Relaxed crystal structures

MgMn2F6 (P42/mnm), relaxed in r2SCAN+U:
{"group": "P4_2/mnm", "cell": {"a": 4.803, "c": 9.664}, "sites": [["Mg", "2a", 0, 0, 0], ["Mn", "4e", 0, 0, 0.3338], ["F", "4f", 0.2934, 0.2934, 0], ["F", "8j", 0.3091, 0.3091, 0.3423]]}

BeMn2F6 (Pnma), relaxed in r2SCAN+U:
{"group": "Pbnm", "cell": {"a": 4.062, "b": 9.695, "c": 10.151}, "sites": [["Mn", "8d", 0.8638, 0.1399, 0.0798], ["Be", "4c", 0.3465, 0.9242, 0.25], ["F", "4c", 0.6044, 0.0451, 0.25], ["F", "4c", 0.5102, 0.7775, 0.25], ["F", "8d", 0.1271, 0.9439, 0.1252], ["F", "8d", 0.3701, 0.1702, 0.0261]]}

Mg2BeF6 (Pnma), relaxed in r2SCAN+U:
{"group": "Pbnm", "cell": {"a": 4.746, "b": 9.086, "c": 8.79}, "sites": [["Mg", "8d", 0.893, 0.1401, 0.0784], ["Be", "4c", 0.3967, 0.9436, 0.25], ["F", "4c", 0.6973, 0.0209, 0.25], ["F", "4c", 0.4529, 0.7719, 0.25], ["F", "8d", 0.2214, 0.9942, 0.1051], ["F", "8d", 0.5647, 0.2498, 0.0735]]}

CaMn2F6 (Immm), relaxed in r2SCAN+U:
{"group": "Immm", "cell": {"a": 3.735, "b": 11.12, "c": 5.269}, "sites": [["Ca", "2a", 0, 0, 0], ["Mn", "4g", 0, 0.3318, 0], ["F", "4j", 0.5, 0, 0.2598], ["F", "8l", 0, 0.1708, 0.255]]}

CaMn2F6 (P-3m1), relaxed in r2SCAN+U:
{"group": "P-3m1", "cell": {"a": 3.735, "c": 9.061}, "sites": [["Ca", "1a", 0, 0, 0], ["Mn", "2d", "1/3", "2/3", 0.3397], ["F", "2c", 0, 0, 0.2609], ["F", "2d", "1/3", "2/3", 0.0925], ["F", "2d", "1/3", "2/3", 0.5812]]}

Ca2Mn3F10 (R-3m), relaxed in r2SCAN+U:
{"group": "R-3m", "cell": {"a": 3.746, "c": 45.467}, "sites": [["Mn", "3a", 0, 0, 0], ["Mn", "6c", 0, 0, 0.1985], ["Ca", "6c", 0, 0, 0.4007], ["F", "6c", 0, 0, 0.0491], ["F", "6c", 0, 0, 0.1505], ["F", "6c", 0, 0, 0.2476], ["F", "6c", 0, 0, 0.3489], ["F", "6c", 0, 0, 0.4526]]}

BeMn2F6 (I41/acd), relaxed in r2SCAN+U:
{"group": "I4_1/acd", "origin": 2, "cell": {"a": 5.202, "c": 27.825}, "sites": [["Be", "8a", 0, 0.25, 0.375], ["Mn", "16d", 0, 0.25, 0.5463], ["F", "16e", 0.2967, 0, 0.25], ["F", "32g", 0.1646, 0.4078, 0.4122]]}

BeMn2F6 (Ccce), relaxed in r2SCAN+U:
{"group": "Ccce", "origin": 1, "cell": {"a": 5.143, "b": 13.908, "c": 5.276}, "sites": [["Be", "4a", 0, 0, 0], ["Mn", "8f", 0, 0.3429, 0], ["F", "8h", 0.25, 0.25, 0.3006], ["F", "16i", 0.1664, 0.0743, 0.1558]]}

CaMn2F6 (Ccce), relaxed in r2SCAN+U:
{"group": "Ccce", "origin": 2, "cell": {"a": 5.317, "b": 15.79, "c": 5.342}, "sites": [["Ca", "4a", 0, 0.25, 0.25], ["Mn", "8f", 0, 0.579, 0.25], ["F", "8h", 0.25, 0, 0.037], ["F", "16i", 0.2085, 0.1652, 0.9555]]}

CaMn2F6 (C2/c), relaxed in r2SCAN+U:
{"group": "C2/c", "cell": {"a": 12.122, "b": 5.429, "c": 7.687, "beta": 112.57}, "sites": [["Ca", "4e", 0, 0.0349, 0.25], ["Mn", "8f", 0.152, 0.4639, 0.6241], ["F", "8f", 0.0238, 0.2507, 0.9873], ["F", "8f", 0.1393, 0.3477, 0.359], ["F", "8f", 0.1843, 0.1432, 0.7911]]}

CaMn2F6 (Pbcn), relaxed in r2SCAN+U:
{"group": "Pbcn", "cell": {"a": 15.697, "b": 5.531, "c": 5.395}, "sites": [["Ca", "4c", 0, 0.233, 0.75], ["Mn", "8d", 0.1674, 0.3072, 0.3068], ["F", "8d", 0.0825, 0.0606, 0.4441], ["F", "8d", 0.0839, 0.4503, 0.032], ["F", "8d", 0.2612, 0.1016, 0.1344]]}

BeMn2F6 (C2/c), relaxed in r2SCAN+U:
{"group": "C2/c", "cell": {"a": 5.573, "b": 14.767, "c": 6.092, "beta": 121.13}, "sites": [["Mn", "4e", 0, 0.0306, 0.25], ["Mn", "4e", 0, 0.6696, 0.25], ["Be", "4e", 0, 0.3227, 0.25], ["F", "8f", 0.1938, 0.0671, 0.0402], ["F", "8f", 0.3299, 0.1182, 0.5065], ["F", "8f", 0.6844, 0.2333, 0.6776]]}

BeMn2F6 (C2/c), relaxed in r2SCAN+U:
{"group": "C2/c", "cell": {"a": 11.284, "b": 4.98, "c": 7.551, "beta": 105.01}, "sites": [["Be", "4e", 0, 0.0845, 0.25], ["Mn", "8f", 0.1556, 0.3972, 0.6154], ["F", "8f", 0.0096, 0.2752, 0.0873], ["F", "8f", 0.2131, 0.4219, 0.3708], ["F", "8f", 0.1143, 0.0952, 0.7969]]}
